Relaxed crystal structures

Pt2Ga2Te5 (P63/mmc), relaxed in r2SCAN+rVV10:
{"group": "P6_3/mmc", "cell": {"a": 4.112, "c": 32.828}, "sites": [["Pt", "4e", 0, 0, 0.2043], ["Ga", "4e", 0, 0, 0.0369], ["Te", "2c", "1/3", "2/3", 0.25], ["Te", "4f", "1/3", "2/3", 0.0744], ["Te", "4f", "1/3", "2/3", 0.6667]]}

Pt2Ga2Te5 (P-3m1), relaxed in r2SCAN+rVV10:
{"group": "P-3m1", "cell": {"a": 4.024, "c": 34.674}, "sites": [["Pt", "2d", "1/3", "2/3", 0.0209], ["Te", "2c", 0, 0, 0.0555], ["Te", "2d", "2/3", "1/3", 0.1315], ["Pt", "2d", "1/3", "2/3", 0.171], ["Te", "2c", 0, 0, 0.2103], ["Te", "2d", "2/3", "1/3", 0.3051], ["Ga", "2d", "1/3", "2/3", 0.3419], ["Ga", "2d", "1/3", "2/3", 0.4119], ["Te", "2d", "2/3", "1/3", 0.4488]]}

Pt2Ga2Te5 (P-3m1), relaxed in r2SCAN+rVV10:
{"group": "P-3m1", "cell": {"a": 4.05, "c": 66.327}, "sites": [["Ga", "2d", "2/3", "1/3", 0.0114], ["Pt", "2d", "1/3", "2/3", 0.0271], ["Te", "2c", 0, 0, 0.0476], ["Te", "2d", "2/3", "1/3", 0.0852], ["Pt", "2d", "1/3", "2/3", 0.106], ["Te", "2c", 0, 0, 0.1262], ["Te", "2d", "2/3", "1/3", 0.1648], ["Pt", "2d", "1/3", "2/3", 0.1853], ["Te", "2c", 0, 0, 0.2056], ["Te", "2d", "2/3", "1/3", 0.2445], ["Pt", "2d", "1/3", "2/3", 0.2647], ["Te", "2c", 0, 0, 0.2853], ["Te", "2d", "2/3", "1/3", 0.3347], ["Ga", "2d", "1/3", "2/3", 0.3538], ["Ga", "2d", "1/3", "2/3", 0.3904], ["Te", "2d", "2/3", "1/3", 0.4095], ["Te", "2d", "1/3", "2/3", 0.4628], ["Ga", "2c", 0, 0, 0.4818]]}

Pt2Ga2Te5 (C2/m), relaxed in r2SCAN+rVV10:
{"group": "C2/m", "cell": {"a": 13.676, "b": 4.033, "c": 9.062, "beta": 102.68}, "sites": [["Pt", "4i", 0.2556, 0, 0.692], ["Ga", "4i", 0.3574, 0, 0.9473], ["Te", "4i", 0.8583, 0, 0.6], ["Te", "4i", 0.643, 0, 0.7585], ["Te", "2a", 0, 0, 0]]}

Pt2Ga2Te5 (P-3m1), relaxed in r2SCAN+rVV10:
{"group": "P-3m1", "cell": {"a": 4.02, "c": 33.443}, "sites": [["Te", "2d", "1/3", "2/3", 0.0391], ["Pt", "2c", 0, 0, 0.0793], ["Te", "2d", "2/3", "1/3", 0.1241], ["Ga", "2c", 0, 0, 0.185], ["Te", "2d", "1/3", "2/3", 0.242], ["Pt", "2c", 0, 0, 0.2872], ["Te", "2d", "2/3", "1/3", 0.3275], ["Te", "2d", "1/3", "2/3", 0.4257], ["Ga", "2c", 0, 0, 0.4639]]}

Pt2GaAlTe5 (P-3m1), no spin, relaxed in r2SCAN+rVV10:
{"group": "P-3m1", "cell": {"a": 4.014, "c": 32.733}, "sites": [["Te", "2d", "1/3", "2/3", 0.0387], ["Pt", "2c", 0, 0, 0.0793], ["Te", "2d", "2/3", "1/3", 0.1287], ["Al", "2c", 0, 0, 0.1832], ["Te", "2d", "1/3", "2/3", 0.2375], ["Pt", "2c", 0, 0, 0.2872], ["Te", "2d", "2/3", "1/3", 0.3273], ["Te", "2d", "1/3", "2/3", 0.424], ["Ga", "2c", 0, 0, 0.4631]]}

Pt2Ga2Te5 (P3m1), relaxed in r2SCAN+rVV10:
{"group": "P3m1", "cell": {"a": 4.049, "c": 132.661}, "sites": [["Pt", "1c", "2/3", "1/3", 0], ["Ga", "1b", "1/3", "2/3", 0.008], ["Ga", "1c", "2/3", "1/3", 0.0195], ["Pt", "1b", "1/3", "2/3", 0.0272], ["Te", "1a", 0, 0, 0.0374], ["Te", "1c", "2/3", "1/3", 0.0564], ["Pt", "1b", "1/3", "2/3", 0.0668], ["Te", "1a", 0, 0, 0.0769], ["Te", "1c", "2/3", "1/3", 0.0963], ["Pt", "1b", "1/3", "2/3", 0.1065], ["Te", "1a", 0, 0, 0.1167], ["Te", "1c", "2/3", "1/3", 0.1361], ["Pt", "1b", "1/3", "2/3", 0.1463], ["Te", "1a", 0, 0, 0.1566], ["Te", "1c", "2/3", "1/3", 0.1758], ["Pt", "1b", "1/3", "2/3", 0.1861], ["Te", "1a", 0, 0, 0.1963], ["Te", "1c", "2/3", "1/3", 0.2155], ["Pt", "1b", "1/3", "2/3", 0.2258], ["Te", "1a", 0, 0, 0.236], ["Te", "1c", "2/3", "1/3", 0.2553], ["Pt", "1b", "1/3", "2/3", 0.2656], ["Te", "1a", 0, 0, 0.2758], ["Te", "1c", "2/3", "1/3", 0.2951], ["Pt", "1b", "1/3", "2/3", 0.3052], ["Te", "1a", 0, 0, 0.3156], ["Te", "1b", "1/3", "2/3", 0.3405], ["Ga", "1c", "2/3", "1/3", 0.3501], ["Ga", "1c", "2/3", "1/3", 0.3684], ["Te", "1b", "1/3", "2/3", 0.3779], ["Te", "1c", "2/3", "1/3", 0.4047], ["Ga", "1b", "1/3", "2/3", 0.4142], ["Ga", "1b", "1/3", "2/3", 0.4325], ["Te", "1c", "2/3", "1/3", 0.4421], ["Te", "1b", "1/3", "2/3", 0.4689], ["Ga", "1c", "2/3", "1/3", 0.4784], ["Ga", "1c", "2/3", "1/3", 0.4967], ["Te", "1b", "1/3", "2/3", 0.5063], ["Te", "1c", "2/3", "1/3", 0.5331], ["Ga", "1b", "1/3", "2/3", 0.5426], ["Ga", "1b", "1/3", "2/3", 0.5609], ["Te", "1c", "2/3", "1/3", 0.5705], ["Te", "1b", "1/3", "2/3", 0.5973], ["Ga", "1c", "2/3", "1/3", 0.6069], ["Ga", "1c", "2/3", "1/3", 0.6252], ["Te", "1b", "1/3", "2/3", 0.6347], ["Te", "1c", "2/3", "1/3", 0.6615], ["Ga", "1b", "1/3", "2/3", 0.6711], ["Ga", "1b", "1/3", "2/3", 0.6894], ["Te", "1c", "2/3", "1/3", 0.6989], ["Te", "1b", "1/3", "2/3", 0.7241], ["Pt", "1a", 0, 0, 0.7344], ["Te", "1c", "2/3", "1/3", 0.7446], ["Te", "1b", "1/3", "2/3", 0.7639], ["Pt", "1a", 0, 0, 0.7741], ["Te", "1c", "2/3", "1/3", 0.7844], ["Te", "1b", "1/3", "2/3", 0.8037], ["Pt", "1a", 0, 0, 0.8139], ["Te", "1c", "2/3", "1/3", 0.8242], ["Te", "1b", "1/3", "2/3", 0.8434], ["Pt", "1a", 0, 0, 0.8537], ["Te", "1c", "2/3", "1/3", 0.8639], ["Te", "1b", "1/3", "2/3", 0.8833], ["Pt", "1a", 0, 0, 0.8935], ["Te", "1c", "2/3", "1/3", 0.9037], ["Te", "1b", "1/3", "2/3", 0.9231], ["Pt", "1a", 0, 0, 0.9332], ["Te", "1c", "2/3", "1/3", 0.9436], ["Te", "1b", "1/3", "2/3", 0.9626], ["Pt", "1a", 0, 0, 0.9728], ["Ga", "1c", "2/3", "1/3", 0.9805], ["Ga", "1a", 0, 0, 0.992]]}

Pt2Ga2Te5 (P3m1), relaxed in r2SCAN+rVV10:
{"group": "P3m1", "cell": {"a": 4.04, "c": 34.259}, "sites": [["Te", "1c", "2/3", "1/3", 0], ["Pt", "1b", "1/3", "2/3", 0.0387], ["Ga", "1a", 0, 0, 0.0675], ["Te", "1a", 0, 0, 0.1485], ["Pt", "1b", "1/3", "2/3", 0.1887], ["Te", "1c", "2/3", "1/3", 0.2293], ["Ga", "1c", "2/3", "1/3", 0.3093], ["Te", "1a", 0, 0, 0.3466], ["Te", "1b", "1/3", "2/3", 0.4474], ["Ga", "1c", "2/3", "1/3", 0.4845], ["Ga", "1c", "2/3", "1/3", 0.5553], ["Te", "1b", "1/3", "2/3", 0.5926], ["Te", "1c", "2/3", "1/3", 0.6913], ["Pt", "1b", "1/3", "2/3", 0.7315], ["Te", "1a", 0, 0, 0.7707], ["Te", "1c", "2/3", "1/3", 0.8461], ["Pt", "1b", "1/3", "2/3", 0.8852], ["Te", "1a", 0, 0, 0.9257]]}

Pt2Ga2Te5 (P3m1), relaxed in r2SCAN+rVV10:
{"group": "P3m1", "cell": {"a": 4.045, "c": 100.124}, "sites": [["Pt", "1a", 0, 0, 0], ["Ga", "1c", "2/3", "1/3", 0.0111], ["Pt", "1b", "1/3", "2/3", 0.022], ["Te", "1a", 0, 0, 0.0358], ["Te", "1c", "2/3", "1/3", 0.0603], ["Pt", "1b", "1/3", "2/3", 0.0741], ["Te", "1a", 0, 0, 0.0876], ["Te", "1c", "2/3", "1/3", 0.113], ["Pt", "1b", "1/3", "2/3", 0.1266], ["Te", "1a", 0, 0, 0.1401], ["Te", "1c", "2/3", "1/3", 0.1658], ["Pt", "1b", "1/3", "2/3", 0.1794], ["Te", "1a", 0, 0, 0.1929], ["Te", "1c", "2/3", "1/3", 0.2186], ["Pt", "1b", "1/3", "2/3", 0.2322], ["Te", "1a", 0, 0, 0.2457], ["Te", "1c", "2/3", "1/3", 0.2715], ["Pt", "1b", "1/3", "2/3", 0.2849], ["Te", "1a", 0, 0, 0.2986], ["Te", "1b", "1/3", "2/3", 0.3316], ["Ga", "1c", "2/3", "1/3", 0.3443], ["Ga", "1c", "2/3", "1/3", 0.3685], ["Te", "1b", "1/3", "2/3", 0.3812], ["Te", "1c", "2/3", "1/3", 0.4166], ["Ga", "1b", "1/3", "2/3", 0.4293], ["Ga", "1b", "1/3", "2/3", 0.4535], ["Te", "1c", "2/3", "1/3", 0.4662], ["Te", "1b", "1/3", "2/3", 0.5017], ["Ga", "1c", "2/3", "1/3", 0.5144], ["Ga", "1c", "2/3", "1/3", 0.5386], ["Te", "1b", "1/3", "2/3", 0.5513], ["Te", "1c", "2/3", "1/3", 0.5868], ["Ga", "1b", "1/3", "2/3", 0.5994], ["Ga", "1b", "1/3", "2/3", 0.6237], ["Te", "1c", "2/3", "1/3", 0.6364], ["Te", "1b", "1/3", "2/3", 0.6718], ["Ga", "1c", "2/3", "1/3", 0.6845], ["Ga", "1c", "2/3", "1/3", 0.7087], ["Te", "1b", "1/3", "2/3", 0.7214], ["Te", "1a", 0, 0, 0.7541], ["Pt", "1c", "2/3", "1/3", 0.7678], ["Te", "1b", "1/3", "2/3", 0.7812], ["Te", "1a", 0, 0, 0.807], ["Pt", "1c", "2/3", "1/3", 0.8205], ["Te", "1b", "1/3", "2/3", 0.8342], ["Te", "1a", 0, 0, 0.8599], ["Pt", "1c", "2/3", "1/3", 0.8735], ["Te", "1b", "1/3", "2/3", 0.8871], ["Te", "1a", 0, 0, 0.9124], ["Pt", "1c", "2/3", "1/3", 0.9259], ["Te", "1b", "1/3", "2/3", 0.9397], ["Te", "1a", 0, 0, 0.9642], ["Pt", "1c", "2/3", "1/3", 0.978], ["Ga", "1b", "1/3", "2/3", 0.9889]]}

Pt2Ga2Te5 (Pm), relaxed in r2SCAN+rVV10:
{"group": "Pm", "cell": {"a": 7.136, "b": 3.948, "c": 8.894, "beta": 92.98}, "sites": [["Ga", "1a", 0.99, 0, 0.958], ["Te", "1b", 0.487, 0.5, -0.02], ["Pt", "1b", 0.1487, 0.5, 0.8376], ["Pt", "1a", 0.6549, 0, 0.8325], ["Te", "1a", 0.2952, 0, 0.6672], ["Te", "1b", 0.8188, 0.5, 0.6917], ["Te", "1a", 0.9002, 0, 0.2424], ["Ga", "1a", 0.2263, 0, 0.3698], ["Te", "1b", 0.4585, 0.5, 0.3357]]}

Pt2Ga2Te5 (P-3m1), no spin, relaxed in r2SCAN+rVV10:
{"group": "P-3m1", "cell": {"a": 4.03, "c": 68.707}, "sites": [["Te", "2d", "1/3", "2/3", 0.0188], ["Pt", "2c", 0, 0, 0.0385], ["Te", "2d", "2/3", "1/3", 0.0586], ["Te", "2d", "1/3", "2/3", 0.0964], ["Pt", "2c", 0, 0, 0.1139], ["Pt", "2d", "2/3", "1/3", 0.1349], ["Te", "2d", "1/3", "2/3", 0.1523], ["Te", "2c", 0, 0, 0.1905], ["Pt", "2d", "2/3", "1/3", 0.2104], ["Te", "2d", "1/3", "2/3", 0.2302], ["Te", "2c", 0, 0, 0.2777], ["Ga", "2d", "2/3", "1/3", 0.2963], ["Ga", "2d", "2/3", "1/3", 0.3316], ["Te", "2c", 0, 0, 0.3501], ["Te", "2d", "2/3", "1/3", 0.4019], ["Ga", "2c", 0, 0, 0.4205], ["Ga", "2c", 0, 0, 0.4557], ["Te", "2d", "2/3", "1/3", 0.4743]]}

Pt2Ga2Te5 (P3m1), relaxed in r2SCAN+rVV10:
{"group": "P3m1", "cell": {"a": 4.076, "c": 32.726}, "sites": [["Te", "1a", 0, 0, 0], ["Pt", "1c", "2/3", "1/3", 0.0454], ["Ga", "1b", "1/3", "2/3", 0.0644], ["Ga", "1c", "2/3", "1/3", 0.1209], ["Te", "1b", "1/3", "2/3", 0.1628], ["Te", "1c", "2/3", "1/3", 0.2676], ["Ga", "1b", "1/3", "2/3", 0.3061], ["Ga", "1b", "1/3", "2/3", 0.3803], ["Te", "1c", "2/3", "1/3", 0.4186], ["Te", "1a", 0, 0, 0.5187], ["Pt", "1c", "2/3", "1/3", 0.5603], ["Te", "1b", "1/3", "2/3", 0.601], ["Te", "1a", 0, 0, 0.6791], ["Pt", "1c", "2/3", "1/3", 0.7201], ["Te", "1b", "1/3", "2/3", 0.7613], ["Te", "1a", 0, 0, 0.8393], ["Pt", "1c", "2/3", "1/3", 0.8806], ["Te", "1b", "1/3", "2/3", 0.9214]]}

Pt2Ga2Te5 (P-3m1), relaxed in r2SCAN+rVV10:
{"group": "P-3m1", "cell": {"a": 4.039, "c": 67.621}, "sites": [["Pt", "2d", "1/3", "2/3", 0.0267], ["Pt", "2d", "1/3", "2/3", 0.1043], ["Pt", "2d", "1/3", "2/3", 0.1821], ["Pt", "2d", "1/3", "2/3", 0.6071], ["Ga", "2c", 0, 0, 0.4821], ["Ga", "2d", "1/3", "2/3", 0.6944], ["Ga", "2d", "1/3", "2/3", 0.7301], ["Ga", "2d", "1/3", "2/3", 0.9888], ["Te", "2c", 0, 0, 0.0469], ["Te", "2c", 0, 0, 0.1241], ["Te", "2c", 0, 0, 0.2025], ["Te", "2c", 0, 0, 0.3244], ["Te", "2c", 0, 0, 0.4132], ["Te", "2d", "1/3", "2/3", 0.2511], ["Te", "2d", "1/3", "2/3", 0.3728], ["Te", "2d", "1/3", "2/3", 0.5367], ["Te", "2d", "1/3", "2/3", 0.8378], ["Te", "2d", "1/3", "2/3", 0.9162]]}
